Relaxed structures: Fm-3m CaF2(110) on Pcca BiGaO3(001)

4 cells of CaF2(110) on 3 of BiGaO3(001), with [001] along [100]; the film is strained by +0.5% and −0.2% in the plane and −0.2% along its normal. The learned potential PET-MAD placed the film on the substrate, for up to three pairs of terminations. DFT then relaxed up to 6 Å on each side of the interface, with the rest of the substrate held and the rest of the film rigid, and the same atoms of each slab alone.

The interface (24 Bi, 40 Ca, 80 F, 24 Ga and 72 O atoms), relaxed in r2SCAN+rVV10:
240
Lattice="0 5.4134 0 -15.4294 0 0 0 0 51.84" pbc="T T F"
O -12.032 3.028 6.601
O -6.889 3.028 6.601
O -1.746 3.028 6.601
Bi -10.56 4.145 7.611
Bi -5.417 4.145 7.611
Bi -0.274 4.145 7.611
Ga -12.72 2.04 7.942
Ga -7.577 2.04 7.942
Ga -2.434 2.04 7.942
O -14.514 2.176 8.258
O -9.371 2.176 8.258
O -4.228 2.176 8.258
O -11.798 0.543 8.53
O -6.655 0.543 8.53
O -1.512 0.543 8.53
O -11.81 3.261 9.227
O -6.667 3.261 9.227
O -1.524 3.261 9.227
O -14.548 4.848 9.722
O -9.405 4.848 9.722
O -4.262 4.848 9.722
Bi -10.368 1.34 10.029
Bi -5.225 1.34 10.029
Bi -0.081 1.34 10.029
Ga -12.977 4.161 10.371
Ga -7.834 4.161 10.371
Ga -2.691 4.161 10.371
O -13.55 2.678 11.385
O -8.406 2.678 11.385
O -3.263 2.678 11.385
O -12.117 5.403 11.445
O -6.973 5.403 11.445
O -1.83 5.403 11.445
Ga -12.858 1.353 12.498
Ga -7.715 1.353 12.498
Ga -2.572 1.353 12.498
Bi -10.286 4.06 12.763
Bi -5.143 4.06 12.763
Bi 0 4.06 12.763
O -14.242 0.512 13.384
O -9.099 0.512 13.384
O -3.956 0.512 13.384
O -11.473 2.194 13.384
O -6.33 2.194 13.384
O -1.187 2.194 13.384
O -14.242 3.219 14.392
O -9.099 3.219 14.392
O -3.956 3.219 14.392
O -11.473 4.901 14.392
O -6.33 4.901 14.392
O -1.187 4.901 14.392
Bi -10.286 1.353 15.013
Bi -5.143 1.353 15.013
Bi 0 1.353 15.013
Ga -12.858 4.06 15.278
Ga -7.715 4.06 15.278
Ga -2.572 4.06 15.278
O -13.576 0 16.357
O -8.432 0 16.357
O -3.289 0 16.357
O -12.14 2.707 16.357
O -6.997 2.707 16.357
O -1.854 2.707 16.357
Ga -12.858 1.353 17.436
Ga -7.715 1.353 17.436
Ga -2.572 1.353 17.436
Bi -10.286 4.06 17.702
Bi -5.143 4.06 17.702
Bi 0 4.06 17.702
O -11.473 0.512 18.323
O -6.33 0.512 18.323
O -1.187 0.512 18.323
O -14.242 2.194 18.323
O -9.099 2.194 18.323
O -3.956 2.194 18.323
O -11.473 3.219 19.33
O -6.33 3.219 19.33
O -1.187 3.219 19.33
O -14.242 4.901 19.33
O -9.099 4.901 19.33
O -3.956 4.901 19.33
Bi -10.286 1.353 19.952
Bi -5.143 1.353 19.952
Bi 0 1.353 19.952
Ga -12.858 4.06 20.217
Ga -7.715 4.06 20.217
Ga -2.572 4.06 20.217
O -8.441 2.641 21.23
O -13.618 2.667 21.202
O -3.35 2.712 21.262
O -12.163 5.373 21.309
O -1.908 5.365 21.365
O -7.057 5.294 21.474
Ga -12.769 1.449 22.3
Ga -2.499 1.467 22.304
Ga -7.616 1.472 22.418
Bi -10.159 4.046 22.549
Bi -15.347 3.974 22.569
O -11.178 2.161 22.872
O -0.94 2.144 23.015
Bi -5.301 4.13 22.97
O -6.061 2.166 23.053
O -13.945 0.503 23.375
O -8.779 0.524 23.529
O -3.579 0.684 23.602
O -13.866 3.134 24.005
O -8.861 3.171 24.071
O -11.249 4.918 24.24
O -3.556 3.418 24.423
O -0.745 4.822 24.407
Ga -13.017 4.662 24.533
Ga -2.538 4.924 24.623
Ga -8.032 4.645 24.829
O -6.22 4.652 24.844
Bi -10.248 1.418 24.979
Bi -15.187 1.382 25.09
Bi -4.304 1.804 25.598
O -13.627 0.176 25.95
O -2.533 0.717 26.031
O -9.071 0.025 26.068
F -3.942 3.361 27.315
F -0.118 0.85 27.876
F -7.789 3.4 27.919
F -11.637 3.527 27.943
F -0.106 3.627 27.934
F -11.54 0.746 28
F -4.171 0.663 28.046
Ca -1.974 4.942 27.993
Ca -5.989 4.727 28.059
Ca -9.693 4.811 28.135
Ca -13.512 4.888 28.072
F -7.691 0.626 28.234
Ca -11.643 2.127 29.809
Ca -0.088 2.175 29.764
F -5.775 3.404 29.826
F -2.164 3.488 29.764
F -13.612 0.813 29.89
F -2.019 0.784 29.863
Ca -3.962 2.017 29.927
Ca -7.796 2.078 29.885
F -9.7 3.432 29.945
F -13.59 3.481 29.894
F -5.846 0.705 30.013
F -9.725 0.768 29.979
F -0.129 3.456 31.747
F -11.68 0.745 31.796
F -7.797 0.719 31.838
F -3.91 0.708 31.822
F -0.107 0.752 31.773
F -7.759 3.444 31.795
F -3.939 3.419 31.802
F -11.668 3.462 31.801
Ca -13.59 4.821 31.798
Ca -9.742 4.804 31.826
Ca -5.875 4.783 31.838
Ca -2.006 4.796 31.799
F -13.588 0.74 33.713
F -9.73 0.74 33.713
F -5.873 0.74 33.713
F -2.016 0.74 33.713
Ca -11.659 2.088 33.713
Ca -7.802 2.088 33.713
Ca -3.945 2.088 33.713
Ca -0.087 2.088 33.713
F -13.588 3.437 33.713
F -9.73 3.437 33.713
F -5.873 3.437 33.713
F -2.016 3.437 33.713
F -11.659 0.731 35.629
F -7.802 0.731 35.629
F -3.945 0.731 35.629
F -0.087 0.731 35.629
F -11.659 3.446 35.628
F -7.802 3.446 35.628
F -3.944 3.446 35.628
F -0.087 3.446 35.628
Ca -13.588 4.795 35.628
Ca -9.73 4.795 35.628
Ca -5.873 4.795 35.628
Ca -2.016 4.795 35.628
F -13.588 0.74 37.544
F -9.73 0.74 37.544
F -5.873 0.74 37.544
F -2.016 0.74 37.544
Ca -11.659 2.088 37.544
Ca -7.802 2.088 37.544
Ca -3.945 2.088 37.544
Ca -0.087 2.088 37.544
F -13.588 3.437 37.544
F -9.73 3.437 37.544
F -5.873 3.437 37.544
F -2.016 3.437 37.544
F -11.659 0.731 39.459
F -7.802 0.731 39.459
F -3.945 0.731 39.459
F -0.087 0.731 39.459
F -11.659 3.446 39.459
F -7.802 3.446 39.459
F -3.944 3.446 39.459
F -0.087 3.446 39.459
Ca -13.588 4.795 39.459
Ca -9.73 4.795 39.459
Ca -5.873 4.795 39.459
Ca -2.016 4.795 39.459
Ca -11.659 2.088 41.35
Ca -7.801 2.088 41.35
Ca -3.944 2.088 41.35
Ca -0.087 2.088 41.35
F -13.587 0.736 41.386
F -9.729 0.736 41.386
F -5.872 0.736 41.386
F -2.015 0.736 41.386
F -13.587 3.44 41.385
F -9.73 3.44 41.385
F -5.872 3.44 41.385
F -2.015 3.44 41.385
F -11.657 0.724 43.266
F -7.8 0.724 43.266
F -3.943 0.724 43.266
F -0.085 0.724 43.266
F -11.657 3.452 43.264
F -7.8 3.452 43.264
F -3.942 3.452 43.264
F -0.085 3.452 43.264
Ca -13.587 4.795 43.368
Ca -9.73 4.795 43.368
Ca -5.872 4.795 43.368
Ca -2.015 4.795 43.368
Ca -11.657 2.088 45.038
Ca -7.799 2.088 45.038
Ca -3.942 2.088 45.038
Ca -0.085 2.088 45.038
F -13.585 0.805 45.224
F -9.728 0.805 45.224
F -5.871 0.805 45.224
F -2.013 0.805 45.224
F -13.585 3.37 45.216
F -9.727 3.37 45.216
F -5.87 3.37 45.216
F -2.013 3.37 45.216

The strained slab of Fm-3m CaF2(110) alone (40 Ca and 80 F atoms), relaxed in r2SCAN+rVV10:
120
Lattice="0 5.4134 0 -15.4294 0 0 0 0 30.72" pbc="T T F"
F -11.659 0.655 6.746
F -7.801 0.655 6.747
F -3.944 0.655 6.746
F -0.086 0.655 6.746
F -11.659 3.493 6.745
F -7.801 3.493 6.745
F -3.944 3.493 6.745
F -0.087 3.493 6.745
Ca -13.587 4.781 6.908
Ca -9.73 4.78 6.908
Ca -5.872 4.78 6.908
Ca -2.015 4.78 6.908
Ca -11.659 2.074 8.589
Ca -7.802 2.074 8.589
Ca -3.944 2.074 8.589
Ca -0.087 2.074 8.589
F -13.587 0.73 8.687
F -9.73 0.73 8.687
F -5.873 0.73 8.687
F -2.015 0.73 8.687
F -13.588 3.418 8.687
F -9.73 3.419 8.687
F -5.873 3.418 8.687
F -2.015 3.418 8.687
F -11.659 0.72 10.569
F -7.802 0.72 10.569
F -3.945 0.72 10.569
F -0.087 0.72 10.569
F -11.659 3.429 10.568
F -7.802 3.43 10.569
F -3.945 3.43 10.569
F -0.087 3.429 10.569
Ca -13.588 4.781 10.602
Ca -9.731 4.781 10.602
Ca -5.873 4.781 10.602
Ca -2.016 4.781 10.602
F -13.588 0.726 12.488
F -9.731 0.726 12.488
F -5.874 0.726 12.488
F -2.016 0.726 12.488
Ca -11.66 2.075 12.488
Ca -7.803 2.075 12.488
Ca -3.945 2.075 12.488
Ca -0.088 2.075 12.488
F -13.589 3.424 12.488
F -9.731 3.424 12.488
F -5.874 3.424 12.488
F -2.017 3.424 12.488
F -11.66 0.717 14.403
F -7.803 0.717 14.403
F -3.945 0.717 14.403
F -0.088 0.717 14.403
F -11.66 3.433 14.403
F -7.803 3.433 14.403
F -3.945 3.433 14.403
F -0.088 3.433 14.403
Ca -13.589 4.782 14.403
Ca -9.731 4.782 14.403
Ca -5.874 4.782 14.403
Ca -2.017 4.782 14.403
F -13.588 0.726 16.319
F -9.731 0.726 16.319
F -5.874 0.726 16.319
F -2.016 0.726 16.319
Ca -11.66 2.075 16.319
Ca -7.803 2.075 16.319
Ca -3.945 2.075 16.319
Ca -0.088 2.075 16.319
F -13.589 3.424 16.319
F -9.731 3.424 16.319
F -5.874 3.424 16.319
F -2.017 3.424 16.319
F -11.66 0.717 18.234
F -7.803 0.717 18.234
F -3.945 0.717 18.234
F -0.088 0.717 18.234
F -11.66 3.433 18.234
F -7.803 3.433 18.234
F -3.945 3.433 18.234
F -0.088 3.433 18.234
Ca -13.589 4.782 18.234
Ca -9.731 4.782 18.234
Ca -5.874 4.782 18.234
Ca -2.017 4.782 18.234
Ca -11.659 2.075 20.125
Ca -7.802 2.075 20.125
Ca -3.945 2.075 20.125
Ca -0.087 2.075 20.125
F -13.587 0.722 20.161
F -9.73 0.722 20.161
F -5.873 0.722 20.161
F -2.015 0.722 20.161
F -13.588 3.426 20.16
F -9.73 3.426 20.16
F -5.873 3.426 20.16
F -2.016 3.426 20.16
F -11.658 0.711 22.041
F -7.801 0.711 22.041
F -3.943 0.711 22.041
F -0.086 0.711 22.041
F -11.658 3.439 22.039
F -7.8 3.439 22.039
F -3.943 3.439 22.039
F -0.086 3.439 22.039
Ca -13.588 4.782 22.143
Ca -9.73 4.782 22.143
Ca -5.873 4.782 22.143
Ca -2.015 4.782 22.143
Ca -11.657 2.074 23.813
Ca -7.8 2.074 23.813
Ca -3.943 2.074 23.813
Ca -0.085 2.074 23.813
F -13.586 0.792 23.998
F -9.729 0.792 23.998
F -5.871 0.792 23.998
F -2.014 0.792 23.998
F -13.585 3.357 23.991
F -9.728 3.357 23.991
F -5.871 3.357 23.991
F -2.013 3.357 23.991
